Relaxed crystal structures

IrSI (F-43m), relaxed in r2SCAN:
{"group": "F-43m", "cell": {"a": 10.762}, "sites": [["Ir", "16e", 0.1147, 0.1147, 0.1147], ["S", "16e", 0.8992, 0.8992, 0.8992], ["I", "16e", 0.3713, 0.3713, 0.3713]]}

PdSeS (Cc), relaxed in r2SCAN:
{"group": "Ia", "cell": {"a": 6.581, "b": 4.177, "c": 8.609, "beta": 92.53}, "sites": [["Pd", "4a", 0.25, 0.2442, 0.25], ["Se", "4a", 0.4455, 0.657, 0.3986], ["S", "4a", 0.0461, 0.8611, 0.112]]}
